Relaxed structures: amorphous Hf78Y22 oxide

A learned potential made each cell by melting and quenching, and DFT then relaxed it at 0 K.

A cell of the glass, with its volume free (Hf27O66Y8), relaxed in r2SCAN+rVV10:
101
Lattice="10.8998 0 0 0 10.8998 0 0 0 10.8998" pbc="T T T"
Hf 7.448 6.725 0.313
Y 4.407 4.239 0.432
O 2.583 5.489 0.399
O 0.92 8.021 0.498
Hf 7.137 1.178 0.607
Hf 10.38 0.819 0.691
O 8.162 4.903 0.728
O 8.998 8.177 0.661
O 4.023 8.457 0.668
O 8.82 2.334 1.001
O 0.011 4.303 1.436
Hf 1.052 6.112 1.365
O 2.124 10.04 1.887
O 6.958 10.5 1.866
O 0.859 1.582 1.986
O 3.506 2.871 2.117
O 7.009 7.451 2.139
O 9.943 10.307 2.185
O 5.534 4.857 2.356
Hf 8.324 9.073 2.41
O 6.44 2.006 2.47
O 4.381 10.763 2.495
Hf 3.841 8.838 2.595
Hf 2.67 1.068 2.827
Y 7.823 3.647 2.755
O 2.302 7.515 2.938
Y 0.266 3.347 3.384
O 0.404 5.865 3.387
Y 0.539 9.105 3.399
Hf 5.96 0.457 3.572
O 8.259 5.633 3.609
Hf 6.244 6.324 3.72
O 9.469 8.01 3.672
Hf 4.398 3.769 3.772
O 5.341 8.302 3.835
O 9.218 2.452 4.071
O 2.4 4.368 4.13
O 4.227 1.633 4.239
O 2.173 10.376 4.307
O 7.463 10.017 4.353
O 1.585 2.005 4.509
O 4.336 5.85 4.45
O 6.372 4.13 4.57
Hf 9.768 6.256 4.722
Hf 2.246 6.395 4.71
O 0.625 7.537 5.329
O 6.503 1.501 5.358
O 10.451 10.098 5.413
O 0.141 4.334 5.521
Y 8.704 0.736 5.592
O 4.825 10.229 5.645
O 6.679 6.941 5.699
Hf 1.168 0.428 5.782
Hf 6.382 8.947 5.797
O 3.273 7.793 5.886
O 4.226 3.51 5.963
Hf 2.106 3.536 6.068
O 8.607 4.712 6.149
Hf 4.574 1.33 6.318
Hf 6.788 3.396 6.416
O 9.248 7.261 6.518
O 2.437 5.454 6.621
O 10.68 1.54 6.728
Y 4.637 6.059 6.752
O 2.524 1.635 6.862
Hf 10.786 8.583 6.955
O 8.307 2.301 7.094
Hf 10.005 3.433 7.067
O 7.507 10.033 7.118
Hf 3.522 9.261 7.217
O 1.551 9.888 7.188
O 5.298 8.214 7.647
O 6.413 5.008 7.652
Hf 8.148 5.968 7.665
O 5.615 2.298 7.751
O 1.034 3.626 7.93
O 4.194 0.155 7.954
O 0.658 7.358 8.367
O 9.642 9.179 8.617
O 9.283 4.465 8.671
O 3.885 6.152 8.806
Y 1.863 5.493 8.924
Y 1.607 1.679 9.091
Hf 7.708 9.889 9.139
O 3.104 8.753 9.156
Hf 4.744 1.546 9.446
O 8.58 6.785 9.438
O 3.323 3.063 9.573
Hf 4.776 7.676 9.765
O 6.264 0.22 9.874
Hf 10.317 7.794 10.002
O 6.675 8.413 10.001
O 10.774 2.374 10.182
O 0.636 10.679 10.284
O 3.198 0.52 10.397
O -0.001 5.816 10.431
O 8.688 0.114 10.534
Hf 9.751 4.046 10.717
O 5.848 2.592 10.801
O 5.613 6.114 10.756
Hf 2.303 9.68 10.807

A cell of the glass, with its volume free (Hf28O68Y8), relaxed in r2SCAN+rVV10:
104
Lattice="10.8785 0 0 0 10.8785 0 0 0 10.8785" pbc="T T T"
O 4.603 8.054 0.045
O 4.729 1.506 0.069
Hf 0.292 0.447 0.242
O 7.44 8.053 0.506
Hf 2.802 8.933 0.469
O 10.437 6.921 0.713
O 7.091 0.634 0.842
O 0.893 9.461 1.027
O 0.169 3.888 1.214
O 3.364 4.674 1.384
Y 6.945 5.973 1.386
O 9.578 0.658 1.523
Y 2.123 2.945 1.494
O 2.293 7.137 1.453
Hf 5.139 0.526 1.738
O 6.094 3.79 1.726
O 8.732 4.663 1.75
Hf 8.132 9.894 1.692
O 3.591 10.043 1.99
O 1.2 1.027 2.075
Y 8.028 2.369 2.099
Hf 0.438 7.836 2.246
O 4.866 6.651 2.42
O 6.136 9.661 2.419
O 3.765 1.93 2.663
O 9.596 8.94 2.776
Hf 3.036 5.839 3.036
O 6.158 1.537 3.128
Hf 10.376 4.495 3.064
Hf 2.524 0.249 3.36
O 10.161 6.478 3.352
O 7.306 7.181 3.403
O 8.054 0.164 3.509
O 9.669 2.599 3.514
O 1.533 4.243 3.534
Hf 5.32 3.379 3.595
Hf 5.587 8.109 3.574
O 1.752 7.162 3.885
O 1.152 9.723 3.919
Y 10.163 0.273 3.956
O 7.217 3.694 4.251
O 4.139 4.819 4.412
O 4.315 10.865 4.426
Hf 8.989 7.678 4.499
Hf 6.43 0.353 4.811
O 1.886 1.488 4.884
O 4.222 7.577 5.07
O 10.243 4.392 5.209
O 6.318 9.217 5.246
O 9.114 9.537 5.339
O 5.132 2.274 5.383
Hf 8.755 3.045 5.457
Hf 1.526 8.398 5.481
Hf 1.092 3.379 5.716
O 10.661 7.599 5.844
O 10.215 1.6 5.862
O 7.505 1.502 6.012
Hf 3.517 1.151 6.107
O 8.223 7.133 6.279
O 2.935 9.856 6.284
Hf 4.778 8.912 6.532
O 2.992 3.171 6.566
O 1.483 5.205 6.614
Y 3.797 5.553 6.566
O 5.268 0.28 6.947
O 0.487 9.824 6.94
Hf 6.2 2.711 7.142
O 8.012 3.788 7.199
O 5.614 4.623 7.223
O 2.424 7.585 7.169
Hf 9.346 8.751 7.194
O 0.717 2.618 7.615
O 5.485 7.327 7.713
Hf 10.668 0.752 7.805
Y 7.339 5.894 7.826
O 2.761 0.834 7.999
O 8.9 10.668 8.029
Hf 1.114 6.249 8.323
Hf 2.199 9.519 8.349
O 4.334 9.351 8.487
O 4.461 2.612 8.632
O 10.446 7.614 8.581
Hf 2.383 2.977 8.678
O 7.874 8.084 8.667
O 6.694 1.77 8.873
O 2.856 5.029 8.88
Hf 4.681 0.523 9.106
O 0.16 4.821 9.316
O 0.673 10.446 9.305
Hf 5.989 8.363 9.534
O 6.369 10.276 9.639
O 10.013 1.516 9.659
O 2.137 7.789 9.654
Hf 8.13 0.713 9.843
O 8.447 5.798 10.022
O 3.084 10.463 10.163
O 5.752 5.545 10.305
Hf 9.226 7.755 10.269
O 1.71 2.136 10.378
Y 5.913 3.331 10.419
Y 3.645 6.086 10.649
O 8.146 2.88 10.703
Hf 9.653 4.304 10.683
O 9.151 9.83 10.68

A cell of the glass, with its volume free (Hf28O68Y8), relaxed in r2SCAN+rVV10:
104
Lattice="10.8797 0 0 0 10.8797 0 0 0 10.8797" pbc="T T T"
O 10.039 2.515 0.01
O 3.156 10.038 0.024
O 10.66 5.462 0.169
Hf 1.135 10.388 0.371
Y 5.301 10.761 0.353
O 7.627 2.373 0.847
Y 3.084 2.807 0.753
O 7.077 9.376 0.811
O 7.26 5.009 0.881
O 10.077 10.612 0.948
Hf 1.306 6.596 0.967
Hf 8.998 5.972 1.197
O 5.244 1.901 1.636
O 4.609 4.471 1.573
Hf 8.856 9.207 1.722
O 1.936 4.817 1.935
Hf 6.469 3.518 2.027
O 5.073 7.08 2.019
Y 9.351 1.723 2.068
O 10.593 7.323 2.099
O 7.999 7.33 2.294
O 1.617 10.315 2.361
O 4.733 10.167 2.467
O 7.998 0.042 2.582
O 2.385 7.263 2.573
O 2.837 1.807 2.701
O 0.453 2.345 2.66
O 9.681 4.638 2.689
Hf 3.67 5.735 2.916
Hf 4.593 1.074 3.342
Hf 6.429 7.166 3.471
Y 3.255 9.004 3.527
O 7.62 2.809 3.638
O 6.695 5.187 3.589
Hf 0.904 4.035 3.651
O 9.38 9.109 3.733
Hf 1.328 0.833 3.823
Hf 10.804 7.725 4.103
O 2.879 4.533 4.25
O 10.182 0.834 4.423
O 4.892 2.836 4.408
Hf 8.527 4.61 4.396
O 0.699 5.909 4.541
O 4.558 6.944 4.54
Hf 7.997 10.556 4.51
O 1.286 9.129 4.632
O 3.231 0.325 4.779
O 6.935 8.657 4.75
O 5.958 0.455 4.875
O 9.057 6.543 4.887
O 1.516 2.539 5.096
O 10.193 3.699 5.337
Hf 6.488 2.534 5.64
Hf 3.303 3.386 5.811
O 8.159 1.311 5.899
O 3.536 8.995 5.88
O 7.705 4.038 6.14
O 8.785 9.852 6.229
Hf 10.248 1.748 6.313
Hf 8.479 7.858 6.391
O 10.738 7.968 6.39
Hf 4.417 0 6.512
Hf 5.064 7.716 6.474
O 0.851 0.293 6.625
Y 0.064 5.482 6.631
O 6.785 6.745 6.64
Hf 1.532 9.236 6.665
O 5.121 3.73 6.756
O 2.397 4.794 6.896
O 5.86 9.518 7.153
O 5.933 1.279 7.319
O 3.369 1.79 7.274
O 9.196 6.443 7.708
Hf 7.652 10.858 7.654
O 0.58 2.588 7.968
O 3.124 10.219 8.018
O 9.191 1.206 8.131
Y 7.448 5.098 8.106
O 4.193 7.051 8.083
O 1.835 7.806 8.125
O 8.437 8.932 8.357
Hf 1.754 0.975 8.513
Hf 4.923 2.762 8.612
Hf 2.733 5.603 8.705
O 0.65 5.674 8.719
O 9.18 3.901 8.861
Y 10.526 7.864 9.043
O 0.749 10.14 9.045
O 6.767 3.174 9.122
O 4.514 4.622 9.303
Hf 3.196 8.617 9.531
O 7.193 0.23 9.62
O 6.935 6.606 9.64
Hf 0.139 3.799 9.708
Hf 8.35 2.171 9.806
Hf 7.236 8.532 9.903
O 4.216 1.622 10.044
O 2.143 4.036 9.995
O 5.184 8.708 9.98
O 1.551 1.364 10.499
O 3.046 6.706 10.551
O 9.051 7.844 10.834
O 1.104 8.322 10.778
Y 5.271 6.065 10.871
